Relaxed surfaces of Cu23In6 (Fm-3m)

Miller indices refer to the conventional cell with roughly a = 11.8 Å. A slab's termination, or an adsorbate's site, needn't be the most stable one. Unless it was free, the lattice is the bulk crystal's, which may come from another functional.

A (110) slab with OH added as an adsorbate (69 Cu, 1 H, 18 In and 1 O atoms), relaxed in r2SCAN with the first 43 atoms held:
89
Lattice="8.2569 0 0 0 11.6771 0 0 0 25.4198" pbc="T T F"
Cu 0 4.123 6.299
Cu 0 7.554 6.299
In 2.348 0 6.452
In 5.909 0 6.452
In 1.96 5.839 6.538
In 6.297 5.839 6.538
Cu 2.011 2.87 6.632
Cu 6.246 2.87 6.632
Cu 2.011 8.808 6.632
Cu 6.246 8.808 6.632
Cu 4.128 4.357 6.678
Cu 4.128 7.32 6.678
Cu 0 1.462 6.762
Cu 0 10.215 6.762
Cu 4.128 1.985 7.405
Cu 4.128 9.692 7.405
Cu 0 0 8.702
Cu 2.812 3.825 8.72
Cu 5.445 3.825 8.72
Cu 2.812 7.852 8.72
Cu 5.445 7.852 8.72
Cu 4.128 0 8.773
Cu 1.977 1.414 8.773
Cu 6.28 1.414 8.773
In 0 3.388 8.822
Cu 4.128 5.839 8.766
In 0 8.289 8.822
Cu 1.977 10.263 8.773
Cu 6.28 10.263 8.773
Cu 4.128 1.996 10.048
Cu 4.128 9.681 10.048
In 1.75 5.839 10.493
In 6.507 5.839 10.493
Cu 0 1.395 10.716
Cu 0 10.282 10.716
Cu 2.064 2.919 10.807
Cu 6.193 2.919 10.807
Cu 2.064 8.758 10.807
Cu 6.193 8.758 10.807
Cu 4.128 4.444 10.899
Cu 4.128 7.233 10.899
In 2.378 0 11.121
In 5.879 0 11.121
Cu 0 3.846 11.593
Cu 0 7.83 11.595
Cu 0 0.022 12.82
Cu 1.34 2.02 12.907
Cu 6.917 2.02 12.907
In 4.128 2.572 12.919
Cu 2.135 4.484 12.913
Cu 6.122 4.484 12.913
Cu 0 5.841 12.924
Cu 4.128 5.842 12.936
Cu 2.131 7.2 12.914
Cu 6.126 7.2 12.914
In 4.128 9.096 12.913
Cu 1.308 9.689 12.857
Cu 6.949 9.689 12.857
Cu 0 3.791 14.14
Cu 0 7.887 14.158
In 2.488 0.009 14.441
In 5.769 0.009 14.441
Cu 2.085 8.777 14.906
Cu 6.172 8.777 14.906
Cu 0 1.325 14.984
Cu 2.066 2.994 15.004
Cu 6.191 2.994 15.004
Cu 4.128 4.469 14.98
Cu 4.128 7.173 14.988
Cu 0 10.358 14.978
In 1.683 5.841 15.404
In 6.574 5.841 15.404
Cu 4.128 2.019 15.771
Cu 4.128 9.701 15.761
Cu 2.002 1.265 16.808
Cu 6.255 1.265 16.808
Cu 2.004 10.393 16.812
Cu 6.253 10.393 16.812
In 0 3.175 17.045
Cu 2.799 7.969 17.01
Cu 5.458 7.969 17.01
In 0 8.473 17.024
Cu 4.128 0.01 17.054
Cu 4.128 5.906 17.058
Cu 0 11.67 17.099
Cu 2.724 3.668 17.164
Cu 5.533 3.668 17.164
O 4.128 4.422 18.377
H 4.128 4.541 19.33

A (110) slab with OH added as an adsorbate (69 Cu, 1 H, 18 In and 1 O atoms), relaxed in r2SCAN with the first 43 atoms held:
89
Lattice="8.2569 0 0 0 11.6771 0 0 0 25.4198" pbc="T T F"
Cu 0 4.123 6.299
Cu 0 7.554 6.299
In 2.348 0 6.452
In 5.909 0 6.452
In 1.96 5.839 6.538
In 6.297 5.839 6.538
Cu 2.011 2.87 6.632
Cu 6.246 2.87 6.632
Cu 2.011 8.808 6.632
Cu 6.246 8.808 6.632
Cu 4.128 4.357 6.678
Cu 4.128 7.32 6.678
Cu 0 1.462 6.762
Cu 0 10.215 6.762
Cu 4.128 1.985 7.405
Cu 4.128 9.692 7.405
Cu 0 0 8.702
Cu 2.812 3.825 8.72
Cu 5.445 3.825 8.72
Cu 2.812 7.852 8.72
Cu 5.445 7.852 8.72
Cu 4.128 0 8.773
Cu 1.977 1.414 8.773
Cu 6.28 1.414 8.773
In 0 3.388 8.822
Cu 4.128 5.839 8.766
In 0 8.289 8.822
Cu 1.977 10.263 8.773
Cu 6.28 10.263 8.773
Cu 4.128 1.996 10.048
Cu 4.128 9.681 10.048
In 1.75 5.839 10.493
In 6.507 5.839 10.493
Cu 0 1.395 10.716
Cu 0 10.282 10.716
Cu 2.064 2.919 10.807
Cu 6.193 2.919 10.807
Cu 2.064 8.758 10.807
Cu 6.193 8.758 10.807
Cu 4.128 4.444 10.899
Cu 4.128 7.233 10.899
In 2.378 0 11.121
In 5.879 0 11.121
Cu 0.004 3.847 11.608
Cu 0.004 7.83 11.608
Cu 8.183 0 12.826
Cu 1.278 1.98 12.85
Cu 6.889 2.028 12.946
In 4.151 2.552 12.901
Cu 2.156 4.454 12.92
Cu 6.134 4.453 12.874
Cu 4.143 5.839 12.94
Cu 2.156 7.223 12.92
Cu 6.134 7.224 12.874
In 4.151 9.125 12.901
Cu 6.889 9.649 12.946
Cu 1.278 9.697 12.85
Cu 0.039 5.839 12.956
Cu 0.043 3.747 14.203
Cu 0.043 7.93 14.203
In 2.451 0 14.41
In 5.719 0 14.431
Cu 2.234 2.796 14.855
Cu 2.234 8.882 14.855
Cu 8.232 1.334 14.994
Cu 4.089 4.507 15.003
Cu 4.089 7.17 15.003
Cu 8.232 10.343 14.994
Cu 6.122 3.008 15.06
Cu 6.122 8.669 15.06
In 6.599 5.839 15.161
In 1.594 5.839 15.33
Cu 4.119 2.389 16.36
Cu 4.119 9.288 16.36
Cu 4.061 0 16.653
Cu 1.959 1.297 16.795
Cu 6.186 1.256 16.806
Cu 1.959 10.38 16.795
Cu 6.186 10.421 16.806
Cu 2.298 3.846 16.988
Cu 2.298 7.831 16.988
Cu 8.215 0 17.086
Cu 5.654 4.163 17.125
Cu 3.649 5.839 17.073
Cu 5.654 7.514 17.125
In 8.109 3.04 17.187
In 8.109 8.638 17.187
O 5.278 5.839 18.227
H 5.197 5.839 19.186

A (111) slab (46 Cu and 12 In atoms), relaxed in r2SCAN with the first 29 atoms held:
58
Lattice="8.2569 0 0 -4.1285 7.1507 0 0 0 27.6259" pbc="T T F"
Cu 4.128 0.106 10.69
Cu 2.156 3.523 10.69
Cu 6.101 3.523 10.69
Cu 0 4.767 11.409
Cu 0 2.384 11.496
Cu 4.128 2.384 11.496
Cu -2.064 5.959 11.496
Cu 2.064 5.959 11.496
Cu 0 0 11.582
Cu 2.156 1.245 12.301
Cu 6.101 1.245 12.301
Cu 4.128 4.661 12.301
In -1.75 3.757 13.437
In 1.75 3.757 13.437
In 0 6.788 13.437
Cu 0 1.508 13.714
Cu -2.823 6.397 13.714
Cu 2.823 6.397 13.714
Cu 4.128 2.384 13.912
Cu 2.064 1.192 14.867
Cu 6.193 1.192 14.867
Cu 4.128 4.767 14.867
Cu 0 0 15.821
Cu 4.128 0.876 16.019
Cu 2.823 3.137 16.019
Cu 5.434 3.137 16.019
In 0 2.746 16.296
In -1.75 5.778 16.296
In 1.75 5.778 16.296
Cu 0 4.767 7.413
Cu 4.128 0.131 8.228
Cu 2.177 3.51 8.228
Cu 6.08 3.51 8.228
Cu 4.128 2.384 9.126
Cu 0 3.235 9.249
Cu -1.327 5.533 9.249
Cu 1.327 5.533 9.249
In 1.714 0.99 9.466
In 6.543 0.99 9.466
In 4.128 5.171 9.466
Cu 1.93 1.114 17.426
Cu 6.327 1.114 17.426
Cu 4.128 4.922 17.426
Cu 4.128 2.384 18.001
Cu -2.063 3.576 18.228
Cu 2.063 3.576 18.228
Cu 0 7.149 18.228
Cu 0 4.767 18.338
Cu 0 0 18.458
Cu 0 2.326 19.098
Cu -2.114 5.988 19.098
Cu 2.114 5.988 19.098
In 2.418 1.396 20.126
In 5.839 1.396 20.126
In 4.128 4.359 20.126
Cu -1.278 4.029 20.439
Cu 1.278 4.029 20.439
Cu 0 6.243 20.439

A (111) slab (46 Cu and 12 In atoms), relaxed in r2SCAN with the first 29 atoms held:
58
Lattice="8.2569 0 0 -4.1285 7.1507 0 0 0 27.6259" pbc="T T F"
Cu 0 4.767 6.163
Cu 4.128 0.131 6.978
Cu 2.177 3.51 6.978
Cu 6.08 3.51 6.978
Cu 4.128 2.384 7.876
Cu 0 3.235 7.999
Cu -1.327 5.533 7.999
Cu 1.327 5.533 7.999
In 1.714 0.99 8.216
In 6.543 0.99 8.216
In 4.128 5.171 8.216
Cu 4.128 0.106 9.44
Cu 2.156 3.523 9.44
Cu 6.101 3.523 9.44
Cu 0 2.384 10.246
Cu 4.128 2.384 10.246
Cu 0 4.767 10.159
Cu -2.064 5.959 10.246
Cu 2.064 5.959 10.246
Cu 0 0 10.332
Cu 2.156 1.245 11.051
Cu 6.101 1.245 11.051
Cu 4.128 4.661 11.051
In -1.75 3.757 12.187
In 1.75 3.757 12.187
In 0 6.788 12.187
Cu 0 1.508 12.464
Cu -2.823 6.397 12.464
Cu 2.823 6.397 12.464
Cu 4.128 2.384 12.683
Cu 2.056 1.187 13.618
Cu 6.201 1.187 13.618
Cu 4.128 4.777 13.618
Cu 0 0 14.641
Cu 4.128 0.82 14.73
Cu 2.774 3.165 14.73
Cu 5.482 3.165 14.73
In 0 2.76 15.054
In -1.738 5.771 15.054
In 1.738 5.771 15.054
Cu 1.926 1.112 16.168
Cu 6.331 1.112 16.168
Cu 4.128 4.926 16.168
Cu 4.128 2.384 16.661
Cu 4.128 0.004 16.972
Cu 2.068 3.573 16.972
Cu 6.189 3.573 16.972
Cu 0 4.767 17.099
Cu 0 0 17.24
Cu 0 2.327 17.852
Cu -2.113 5.987 17.852
Cu 2.113 5.987 17.852
In 2.436 1.406 18.856
In 5.821 1.406 18.856
In 4.128 4.338 18.856
Cu -1.281 4.028 19.189
Cu 1.281 4.028 19.189
Cu 0 6.246 19.189

A (111) slab with Cl added as an adsorbate (1 Cl, 46 Cu and 12 In atoms), relaxed in r2SCAN with the first 29 atoms held:
59
Lattice="8.2569 0 0 -4.1285 7.1507 0 0 0 27.6259" pbc="T T F"
Cu 0 4.767 6.163
Cu 4.128 0.131 6.978
Cu 2.177 3.51 6.978
Cu 6.08 3.51 6.978
Cu 4.128 2.384 7.876
Cu 0 3.235 7.999
Cu -1.327 5.533 7.999
Cu 1.327 5.533 7.999
In 1.714 0.99 8.216
In 6.543 0.99 8.216
In 4.128 5.171 8.216
Cu 4.128 0.106 9.44
Cu 2.156 3.523 9.44
Cu 6.101 3.523 9.44
Cu 0 2.384 10.246
Cu 4.128 2.384 10.246
Cu 0 4.767 10.159
Cu -2.064 5.959 10.246
Cu 2.064 5.959 10.246
Cu 0 0 10.332
Cu 2.156 1.245 11.051
Cu 6.101 1.245 11.051
Cu 4.128 4.661 11.051
In -1.75 3.757 12.187
In 1.75 3.757 12.187
In 0 6.788 12.187
Cu 0 1.508 12.464
Cu -2.823 6.397 12.464
Cu 2.823 6.397 12.464
Cu 4.128 2.384 12.71
Cu 2.065 1.192 13.614
Cu 6.192 1.192 13.614
Cu 4.128 4.766 13.614
Cu 0 0 14.643
Cu 4.128 0.78 14.752
Cu 2.74 3.185 14.752
Cu 5.517 3.185 14.752
In 0 2.771 15.061
In -1.729 5.765 15.061
In 1.729 5.765 15.061
Cu 1.924 1.111 16.153
Cu 6.333 1.111 16.153
Cu 4.128 4.929 16.153
Cu 4.128 2.384 16.619
Cu 4.128 0.009 17.035
Cu 2.072 3.571 17.035
Cu 6.185 3.571 17.035
Cu 0 0 17.242
Cu 0 4.767 17.15
Cu 0 2.334 17.821
Cu -2.107 5.984 17.821
Cu 2.107 5.984 17.821
In 2.426 1.401 18.841
In 5.831 1.401 18.841
In 4.128 4.349 18.841
Cu -1.352 3.987 19.265
Cu 1.352 3.987 19.265
Cu 0 6.328 19.265
Cl 0 4.767 21.007

A (111) slab with Cl added as an adsorbate (1 Cl, 46 Cu and 12 In atoms), relaxed in r2SCAN with the first 29 atoms held:
59
Lattice="8.2569 0 0 -4.1285 7.1507 0 0 0 27.6259" pbc="T T F"
Cu -1.278 4.029 5.936
Cu 1.278 4.029 5.936
Cu 0 6.243 5.936
In 2.418 1.396 6.25
In 5.839 1.396 6.25
In 4.128 4.359 6.25
Cu 0 2.326 7.278
Cu -2.114 5.988 7.278
Cu 2.114 5.988 7.278
Cu 0 0 7.918
Cu 0 4.767 8.038
Cu -2.063 3.576 8.148
Cu 2.063 3.576 8.148
Cu 0 7.149 8.148
Cu 4.128 2.384 8.375
Cu 1.93 1.114 8.95
Cu 6.327 1.114 8.95
Cu 4.128 4.922 8.95
In 0 2.746 10.08
In -1.75 5.778 10.08
In 1.75 5.778 10.08
Cu 4.128 0.876 10.357
Cu 2.823 3.137 10.357
Cu 5.434 3.137 10.357
Cu 0 0 10.555
Cu 2.064 1.192 11.509
Cu 6.193 1.192 11.509
Cu 4.128 4.767 11.509
Cu 4.128 2.384 12.464
Cu 0.001 1.541 12.667
Cu -2.794 6.381 12.667
Cu 2.792 6.379 12.673
In -1.775 3.743 13.039
In 1.746 3.757 12.976
In -0.001 6.784 12.976
Cu 2.145 1.239 14.112
Cu 6.118 1.224 14.097
Cu 4.119 4.686 14.097
Cu 0.009 0.005 14.7
Cu 4.145 2.393 14.834
Cu -0.012 2.376 14.939
Cu -2.077 5.952 14.939
Cu 0.007 4.771 15.007
Cu 2.082 5.969 14.961
Cu 4.13 0.112 15.682
Cu 2.162 3.52 15.682
Cu 6.089 3.516 15.811
In 1.716 0.991 16.94
In 6.564 0.981 16.913
In 4.131 5.194 16.913
Cu 4.142 2.392 17.206
Cu 0.006 3.282 17.158
Cu -1.283 5.515 17.158
Cu 1.304 5.52 17.209
Cu 4.144 0.153 18.156
Cu 2.205 3.512 18.156
Cu 6.028 3.481 18.313
Cu 0.014 4.775 19.098
Cl -1.532 3.883 20.411

A (111) slab with OH added as an adsorbate (46 Cu, 1 H, 12 In and 1 O atoms), relaxed in r2SCAN with the first 29 atoms held:
60
Lattice="8.2569 0 0 -4.1285 7.1507 0 0 0 27.6259" pbc="T T F"
Cu 0 4.767 6.163
Cu 4.128 0.131 6.978
Cu 2.177 3.51 6.978
Cu 6.08 3.51 6.978
Cu 4.128 2.384 7.876
Cu 0 3.235 7.999
Cu -1.327 5.533 7.999
Cu 1.327 5.533 7.999
In 1.714 0.99 8.216
In 6.543 0.99 8.216
In 4.128 5.171 8.216
Cu 4.128 0.106 9.44
Cu 2.156 3.523 9.44
Cu 6.101 3.523 9.44
Cu 0 2.384 10.246
Cu 4.128 2.384 10.246
Cu 0 4.767 10.159
Cu -2.064 5.959 10.246
Cu 2.064 5.959 10.246
Cu 0 0 10.332
Cu 2.156 1.245 11.051
Cu 6.101 1.245 11.051
Cu 4.128 4.661 11.051
In -1.75 3.757 12.187
In 1.75 3.757 12.187
In 0 6.788 12.187
Cu 0 1.508 12.464
Cu -2.823 6.397 12.464
Cu 2.823 6.397 12.464
Cu 4.127 2.384 12.709
Cu 2.062 1.193 13.619
Cu 6.193 1.192 13.617
Cu 4.127 4.769 13.619
Cu -0.001 0.001 14.647
Cu 4.127 0.784 14.75
Cu 5.513 3.185 14.75
Cu 2.737 3.187 14.753
In -0.002 2.77 15.063
In -1.732 5.767 15.061
In 1.728 5.767 15.063
Cu 1.92 1.112 16.163
Cu 6.332 1.111 16.162
Cu 4.126 4.932 16.163
Cu 4.125 2.385 16.617
Cu 4.126 0.016 17.032
Cu 2.075 3.569 17.04
Cu 6.178 3.569 17.032
Cu -0.003 4.769 17.146
Cu 8.253 0.002 17.26
Cu -0.003 2.344 17.823
Cu -2.104 5.982 17.819
Cu 2.097 5.981 17.823
In 2.418 1.4 18.856
In 5.834 1.399 18.856
In 4.125 4.357 18.856
Cu -1.402 3.967 19.277
Cu 1.384 3.968 19.284
Cu -0.008 6.382 19.277
O -0.014 4.775 20.493
H -0.015 4.776 21.453
